Relaxed structures from a DFT study of MoO2Cl2 adsorbed on bare monoclinic HfO2(-111)

They can include metastable forms and reference structures, such as a clean host or a free molecule. Learned potentials proposed many of the starting structures, and made any amorphous part.

A slab (Cl2Hf36MoO74), relaxed in r2SCAN+rVV10 with the first 36 atoms held:
113
Lattice="11.8704 0 0 -4.9449 11.0328 0 0 0 30" pbc="T T F"
O 7.925 3.174 5
O 2.319 6.852 5
O -3.286 10.529 5
O 10.59 0.415 5.448
O 4.985 4.093 5.448
O -0.62 7.771 5.448
O 4.385 0.5 5.553
O -1.22 4.177 5.553
O 5.045 7.855 5.553
O 8.164 0.628 5.949
Hf 9.442 2.306 5.904
O 2.559 4.306 5.949
Hf 3.837 5.984 5.904
O -3.046 7.983 5.949
Hf -1.768 9.662 5.904
O 1.771 1.988 6.135
O 8.036 5.665 6.135
O 2.431 9.343 6.135
Hf 3.791 2.556 6.16
Hf -1.815 6.234 6.16
Hf 4.451 9.911 6.16
Hf 6.25 0.095 6.445
Hf 0.579 0.316 6.425
Hf 0.645 3.773 6.445
Hf 6.844 3.994 6.425
Hf 6.91 7.45 6.445
Hf 1.239 7.671 6.425
O 5.826 2.099 6.943
O 0.221 5.776 6.943
O 6.486 9.454 6.943
O -0.571 2.208 7.154
O 5.695 5.886 7.154
O 0.089 9.564 7.154
O 8.513 3.061 7.492
O 2.908 6.738 7.492
O -2.697 10.416 7.492
O 3.729 2.899 8.129
O -1.873 6.56 8.137
O 4.404 10.249 8.129
O 6.636 0.175 8.492
O 1.025 3.842 8.506
O 7.306 7.543 8.498
O 0.236 0.276 8.733
O 6.489 3.942 8.729
O 0.884 7.619 8.732
Hf 5.476 2.023 9.024
Hf 6.152 9.373 9.032
Hf -0.119 5.712 9.063
O 4.214 0.43 9.187
O 4.865 7.795 9.174
Hf -0.294 2.245 9.305
O -1.382 4.097 9.255
Hf 5.986 5.932 9.26
Hf 0.377 9.593 9.275
Hf 8.529 3.53 9.479
Hf 2.924 7.204 9.506
Hf -2.67 10.885 9.476
O 9.634 1.667 9.556
O 4.054 5.353 9.581
O -1.569 9.038 9.571
Hf 8.373 0.067 9.731
Hf 2.767 3.786 9.745
Hf -2.817 7.432 9.767
O 8.031 5.508 10.041
O 2.423 9.185 10.035
O 1.771 1.841 10.073
O 7.211 1.905 10.266
O 1.622 5.59 10.273
O -3.984 9.298 10.283
O 4.506 2.874 10.632
O 5.198 10.257 10.642
O -1.084 6.577 10.663
O 6.05 6.516 11.23
O 0.399 10.082 11.283
O -0.271 2.596 11.375
O 8.825 3.51 11.582
O 3.222 7.252 11.634
O -2.394 10.963 11.609
O 2.419 3.677 11.841
O -3.162 7.409 11.845
O 3.076 11.008 11.812
Hf 1.503 1.735 12.253
Hf 7.585 1.956 12.309
Hf 7.631 5.491 12.297
Hf 2.074 9.111 12.329
Hf -3.593 9.388 12.343
Hf 2.053 5.675 12.415
O 6.509 3.78 12.549
O 0.873 7.43 12.545
Hf 4.494 3.233 12.591
Hf 5.138 10.582 12.611
Hf -1.144 6.922 12.703
O 0.253 0.183 12.76
Hf -1.399 3.477 12.82
O 0.024 5.046 12.817
Hf 5.09 7.182 12.838
O 6.38 8.872 12.83
O 5.715 1.467 12.878
Hf -0.507 10.81 12.896
O 4.085 5.255 12.993
O -2.392 5.351 13.137
O 9.487 1.56 13.156
O -1.735 9.01 13.232
O 3.282 1.679 13.318
O 3.944 9.049 13.305
O 6.605 6.308 13.74
O 1.002 9.922 13.768
O 0.604 2.824 13.946
O 2.034 5.255 14.504
Mo 0.623 4.333 15.039
Cl 10.1 3.589 15.372
Cl -0.483 6.537 15.352
O 1.034 3.865 16.59

A slab (Cl2Hf36MoO74), relaxed in r2SCAN+rVV10 with the first 36 atoms held:
113
Lattice="11.8704 0 0 -4.9449 11.0328 0 0 0 30" pbc="T T F"
O 7.925 3.174 5
O 2.319 6.852 5
O -3.286 10.529 5
O 10.59 0.415 5.448
O 4.985 4.093 5.448
O -0.62 7.771 5.448
O 4.385 0.5 5.553
O -1.22 4.177 5.553
O 5.045 7.855 5.553
O 8.164 0.628 5.949
Hf 9.442 2.306 5.904
O 2.559 4.306 5.949
Hf 3.837 5.984 5.904
O -3.046 7.983 5.949
Hf -1.768 9.662 5.904
O 1.771 1.988 6.135
O 8.036 5.665 6.135
O 2.431 9.343 6.135
Hf 3.791 2.556 6.16
Hf -1.815 6.234 6.16
Hf 4.451 9.911 6.16
Hf 6.25 0.095 6.445
Hf 0.579 0.316 6.425
Hf 0.645 3.773 6.445
Hf 6.844 3.994 6.425
Hf 6.91 7.45 6.445
Hf 1.239 7.671 6.425
O 5.826 2.099 6.943
O 0.221 5.776 6.943
O 6.486 9.454 6.943
O -0.571 2.208 7.154
O 5.695 5.886 7.154
O 0.089 9.564 7.154
O 8.513 3.061 7.492
O 2.908 6.738 7.492
O -2.697 10.416 7.492
O 3.735 2.898 8.133
O -1.867 6.59 8.124
O 4.4 10.248 8.127
O 6.638 0.178 8.499
O 1.035 3.859 8.498
O 7.302 7.54 8.5
O 0.229 0.264 8.729
O 6.491 3.944 8.734
O 0.887 7.629 8.738
Hf 5.484 2.033 9.029
Hf 6.149 9.373 9.028
Hf -0.12 5.708 9.052
O 4.215 0.43 9.191
O -1.394 4.103 9.164
O 4.872 7.786 9.189
Hf -0.282 2.25 9.265
Hf 5.985 5.928 9.279
Hf 0.364 9.606 9.302
Hf 8.541 3.545 9.498
Hf 2.93 7.181 9.48
Hf -2.672 10.905 9.486
O 9.647 1.672 9.569
O 4.048 5.347 9.572
O -1.56 9.036 9.61
Hf 8.383 0.101 9.721
Hf 2.756 3.773 9.756
Hf -2.819 7.417 9.753
O 1.761 1.846 10.039
O 8.021 5.516 10.047
O 2.441 9.182 10.035
O 7.217 1.917 10.274
O 1.627 5.605 10.279
O -3.977 9.288 10.283
O 4.512 2.877 10.647
O -1.146 6.499 10.629
O 5.184 10.244 10.63
O -0.262 2.754 11.267
O 6.02 6.439 11.283
O 0.461 10.153 11.327
O 8.832 3.545 11.598
O 3.245 7.263 11.617
O -2.339 10.97 11.617
O 2.41 3.721 11.838
O 3.093 11.028 11.808
O -3.178 7.357 11.864
Hf 2.183 9.06 12.17
Hf 1.398 1.835 12.329
Hf 7.616 1.985 12.327
Hf 7.68 5.45 12.339
O 0.807 7.536 12.298
Hf -3.593 9.368 12.308
Hf 2.004 5.721 12.411
O 0.246 0.132 12.564
Hf 4.485 3.253 12.605
O 6.499 3.765 12.603
Hf 5.155 10.605 12.593
Hf -1.16 6.889 12.663
O 0.096 5.169 12.827
Hf -0.626 10.912 12.848
O 5.735 1.416 12.939
Hf -1.2 3.494 12.864
Hf 5.102 7.15 12.899
O 6.399 8.85 12.88
O 3.987 5.231 13.111
O -1.659 8.998 13.09
O 9.482 1.594 13.209
O 3.969 9.076 13.248
O 3.272 1.721 13.273
O -2.36 5.301 13.305
O 0.319 2.61 13.764
O 6.615 6.267 13.777
O 1.097 9.747 13.884
Cl 2.278 6.977 14.785
O -0.683 7.251 14.868
Mo 0.317 8.642 15.19
Cl -1.132 10.531 15.543
O 0.873 8.638 16.768

A slab (Cl2Hf36MoO74), relaxed in r2SCAN+rVV10 with the first 36 atoms held:
113
Lattice="11.8704 0 0 -4.9449 11.0328 0 0 0 30" pbc="T T F"
O 7.925 3.174 5
O 2.319 6.852 5
O -3.286 10.529 5
O 10.59 0.415 5.448
O 4.985 4.093 5.448
O -0.62 7.771 5.448
O 4.385 0.5 5.553
O -1.22 4.177 5.553
O 5.045 7.855 5.553
O 8.164 0.628 5.949
Hf 9.442 2.306 5.904
O 2.559 4.306 5.949
Hf 3.837 5.984 5.904
O -3.046 7.983 5.949
Hf -1.768 9.662 5.904
O 1.771 1.988 6.135
O 8.036 5.665 6.135
O 2.431 9.343 6.135
Hf 3.791 2.556 6.16
Hf -1.815 6.234 6.16
Hf 4.451 9.911 6.16
Hf 6.25 0.095 6.445
Hf 0.579 0.316 6.425
Hf 0.645 3.773 6.445
Hf 6.844 3.994 6.425
Hf 6.91 7.45 6.445
Hf 1.239 7.671 6.425
O 5.826 2.099 6.943
O 0.221 5.776 6.943
O 6.486 9.454 6.943
O -0.571 2.208 7.154
O 5.695 5.886 7.154
O 0.089 9.564 7.154
O 8.513 3.061 7.492
O 2.908 6.738 7.492
O -2.697 10.416 7.492
O 3.74 2.893 8.127
O -1.87 6.576 8.133
O 4.398 10.268 8.124
O 6.642 0.185 8.5
O 1.033 3.856 8.499
O 7.301 7.537 8.498
O 0.227 0.274 8.738
O 6.494 3.942 8.729
O 0.886 7.622 8.734
Hf 5.489 2.018 9.028
Hf -0.121 5.71 9.029
Hf 6.146 9.385 9.052
O 4.212 0.431 9.189
O -1.39 4.108 9.191
O 4.871 7.781 9.163
Hf -0.296 2.251 9.302
Hf 5.983 5.928 9.266
Hf 0.38 9.606 9.279
Hf 8.538 3.549 9.486
Hf 2.936 7.223 9.498
Hf -2.675 10.859 9.481
O 9.651 1.681 9.611
O 4.042 5.35 9.569
O -1.557 9.025 9.571
Hf 2.778 3.779 9.721
Hf 8.392 0.062 9.753
Hf -2.849 7.45 9.756
O 1.781 1.827 10.035
O 8.026 5.524 10.039
O 2.416 9.194 10.047
O 7.233 1.932 10.283
O 1.612 5.595 10.274
O -3.978 9.283 10.279
O 4.524 2.889 10.63
O -1.093 6.554 10.647
O 5.119 10.176 10.629
O -0.199 2.799 11.327
O 6.004 6.432 11.267
O 0.415 10.117 11.283
O 8.871 3.615 11.617
O 3.227 7.223 11.598
O -2.359 10.941 11.617
O 2.432 3.673 11.808
O -3.195 7.399 11.838
O 8.033 0.002 11.864
Hf 1.523 1.704 12.17
O 0.146 0.181 12.296
Hf 7.617 2.013 12.309
Hf 7.663 5.513 12.329
Hf 2.012 5.663 12.327
Hf 2.075 9.128 12.339
Hf -3.601 9.399 12.411
Hf 4.495 3.251 12.593
O 6.511 3.81 12.563
Hf -1.12 6.931 12.605
O 0.894 7.443 12.602
Hf 5.106 10.567 12.663
Hf -1.285 3.558 12.848
O 6.362 8.847 12.827
O 5.74 1.495 12.88
O 0.13 5.094 12.939
Hf 5.066 7.172 12.864
Hf -0.503 10.828 12.899
O 9.552 1.644 13.091
O -1.617 8.909 13.111
O 3.309 1.721 13.248
O 3.877 5.272 13.209
O -2.333 5.399 13.273
O 3.906 8.979 13.304
O 6.585 6.288 13.764
O 1.01 9.944 13.777
O 0.435 2.392 13.883
Cl -3.329 10.656 14.783
O 5.583 10.929 14.869
Mo -0.347 1.291 15.191
Cl 10.077 3.178 15.545
O 0.215 1.283 16.767

A slab (Cl2Hf36MoO74), relaxed in r2SCAN+rVV10 with the first 36 atoms held:
113
Lattice="11.8704 0 0 -4.9449 11.0328 0 0 0 30" pbc="T T F"
O 7.925 3.174 5
O 2.319 6.852 5
O -3.286 10.529 5
O 10.59 0.415 5.448
O 4.985 4.093 5.448
O -0.62 7.771 5.448
O 4.385 0.5 5.553
O -1.22 4.177 5.553
O 5.045 7.855 5.553
O 8.164 0.628 5.949
Hf 9.442 2.306 5.904
O 2.559 4.306 5.949
Hf 3.837 5.984 5.904
O -3.046 7.983 5.949
Hf -1.768 9.662 5.904
O 1.771 1.988 6.135
O 8.036 5.665 6.135
O 2.431 9.343 6.135
Hf 3.791 2.556 6.16
Hf -1.815 6.234 6.16
Hf 4.451 9.911 6.16
Hf 6.25 0.095 6.445
Hf 0.579 0.316 6.425
Hf 0.645 3.773 6.445
Hf 6.844 3.994 6.425
Hf 6.91 7.45 6.445
Hf 1.239 7.671 6.425
O 5.826 2.099 6.943
O 0.221 5.776 6.943
O 6.486 9.454 6.943
O -0.571 2.208 7.154
O 5.695 5.886 7.154
O 0.089 9.564 7.154
O 8.513 3.061 7.492
O 2.908 6.738 7.492
O -2.697 10.416 7.492
O 3.737 2.903 8.14
O -1.877 6.535 8.124
O 4.395 10.255 8.131
O 6.636 0.187 8.502
O 1.031 3.847 8.512
O 7.292 7.532 8.485
O 0.228 0.276 8.737
O 6.492 3.937 8.733
O 0.888 7.618 8.727
Hf -0.101 5.696 9.039
Hf 6.137 9.38 9.032
Hf 5.471 2.035 9.053
O 4.216 0.428 9.197
O 4.87 7.792 9.196
Hf -0.297 2.251 9.326
O -1.375 4.098 9.28
Hf 5.987 5.921 9.265
Hf 0.38 9.594 9.264
Hf 8.533 3.526 9.499
Hf 2.927 7.208 9.504
O -1.573 9.026 9.526
Hf -2.669 10.865 9.453
O 9.632 1.675 9.563
O 4.054 5.357 9.576
Hf 8.368 0.077 9.744
Hf -2.843 7.434 9.719
Hf 2.793 3.785 9.773
O 1.785 1.833 10.036
O 8.03 5.502 10.04
O 2.432 9.191 10.03
O 7.222 1.926 10.298
O 1.632 5.595 10.275
O -4.002 9.266 10.259
O -1.087 6.625 10.59
O 5.195 10.27 10.647
O 4.516 2.882 10.681
O 6.025 6.453 11.252
O 0.409 10.049 11.275
O -0.276 2.541 11.414
O -2.411 10.872 11.543
O 3.178 7.258 11.634
O 8.852 3.56 11.655
O -3.177 7.372 11.799
O 3.082 11.02 11.83
O 2.423 3.655 11.867
Hf 1.527 1.643 12.149
Hf 7.631 5.477 12.327
Hf 2.088 9.111 12.336
Hf -3.607 9.342 12.324
Hf 7.596 1.975 12.355
Hf 1.989 5.681 12.407
O -0.019 5.052 12.54
O 6.484 3.783 12.598
Hf -1.152 6.886 12.559
O 0.849 7.438 12.642
Hf 5.139 10.59 12.62
Hf 4.461 3.211 12.708
O 0.268 0.136 12.753
Hf 5.064 7.16 12.846
O 6.361 8.848 12.808
O 5.732 1.461 12.933
Hf -1.333 3.539 12.913
Hf -0.503 10.762 12.879
O 3.982 5.298 13.073
O 3.298 1.516 13.174
O 9.494 1.574 13.22
O -1.737 8.964 13.205
O -2.385 5.406 13.252
O 3.945 9.046 13.312
O 6.588 6.307 13.755
O 1.02 9.917 13.775
O 0.868 2.651 13.928
O 1.619 5.329 14.577
O 3.319 3.327 14.896
Mo 1.664 3.692 15.166
Cl -1.172 3.801 15.439
Cl 1.513 3.421 17.403

A slab (Cl2Hf36MoO74), relaxed in r2SCAN+rVV10 with the first 36 atoms held:
113
Lattice="11.8704 0 0 -4.9449 11.0328 0 0 0 30" pbc="T T F"
O 7.925 3.174 5
O 2.319 6.852 5
O -3.286 10.529 5
O 10.59 0.415 5.448
O 4.985 4.093 5.448
O -0.62 7.771 5.448
O 4.385 0.5 5.553
O -1.22 4.177 5.553
O 5.045 7.855 5.553
O 8.164 0.628 5.949
Hf 9.442 2.306 5.904
O 2.559 4.306 5.949
Hf 3.837 5.984 5.904
O -3.046 7.983 5.949
Hf -1.768 9.662 5.904
O 1.771 1.988 6.135
O 8.036 5.665 6.135
O 2.431 9.343 6.135
Hf 3.791 2.556 6.16
Hf -1.815 6.234 6.16
Hf 4.451 9.911 6.16
Hf 6.25 0.095 6.445
Hf 0.579 0.316 6.425
Hf 0.645 3.773 6.445
Hf 6.844 3.994 6.425
Hf 6.91 7.45 6.445
Hf 1.239 7.671 6.425
O 5.826 2.099 6.943
O 0.221 5.776 6.943
O 6.486 9.454 6.943
O -0.571 2.208 7.154
O 5.695 5.886 7.154
O 0.089 9.564 7.154
O 8.513 3.061 7.492
O 2.908 6.738 7.492
O -2.697 10.416 7.492
O 3.737 2.89 8.128
O -1.869 6.58 8.131
O 4.399 10.272 8.128
O 6.644 0.186 8.501
O 1.034 3.851 8.498
O 7.299 7.539 8.498
O 0.229 0.274 8.733
O 6.49 3.941 8.727
O 0.889 7.627 8.739
Hf 5.488 2.016 9.03
Hf -0.119 5.709 9.024
Hf 6.146 9.387 9.056
O 4.212 0.43 9.188
O -1.391 4.107 9.184
O 4.87 7.783 9.164
Hf -0.295 2.244 9.285
Hf 5.982 5.929 9.264
Hf 0.381 9.613 9.292
Hf 8.531 3.552 9.477
Hf 2.935 7.227 9.5
Hf -2.674 10.855 9.482
O 9.653 1.684 9.612
O 4.039 5.351 9.571
O -1.552 9.023 9.577
Hf 2.778 3.777 9.723
Hf 8.394 0.064 9.764
Hf -2.851 7.451 9.758
O 8.021 5.527 10.028
O 1.777 1.822 10.051
O 2.419 9.202 10.06
O 7.228 1.929 10.286
O 1.613 5.596 10.272
O -3.972 9.283 10.274
O 4.519 2.889 10.631
O -1.098 6.536 10.643
O 5.124 10.181 10.639
O -0.196 2.803 11.31
O 6.001 6.432 11.266
O 0.426 10.139 11.297
O 8.854 3.619 11.583
O 3.235 7.229 11.598
O -2.349 10.949 11.614
O 2.422 3.672 11.812
O -3.202 7.384 11.842
O 8.064 0.025 11.888
Hf 1.524 1.689 12.181
O 0.153 0.191 12.274
Hf 7.596 2.026 12.321
Hf 7.658 5.521 12.333
Hf 2.017 5.667 12.324
Hf 2.072 9.143 12.349
Hf -3.578 9.396 12.423
Hf 4.487 3.258 12.593
O 6.502 3.82 12.566
Hf -1.106 6.907 12.596
O 0.907 7.441 12.603
Hf 5.132 10.571 12.682
Hf -1.304 3.556 12.768
O 6.367 8.854 12.811
O 5.723 1.501 12.893
O 0.139 5.083 12.937
Hf 5.065 7.183 12.859
Hf -0.525 10.82 12.931
O -1.554 8.867 13.016
O 9.508 1.741 13.174
O 3.876 5.276 13.21
O 3.29 1.746 13.259
O -2.334 5.367 13.287
O 3.918 8.99 13.311
O 6.583 6.299 13.764
O 1.01 9.948 13.79
O 0.271 2.401 13.928
Cl -3.125 10.561 14.679
O 5.686 10.984 14.823
Mo -0.517 1.462 15.304
O 10.124 2.498 15.802
Cl 0.688 1.338 17.199
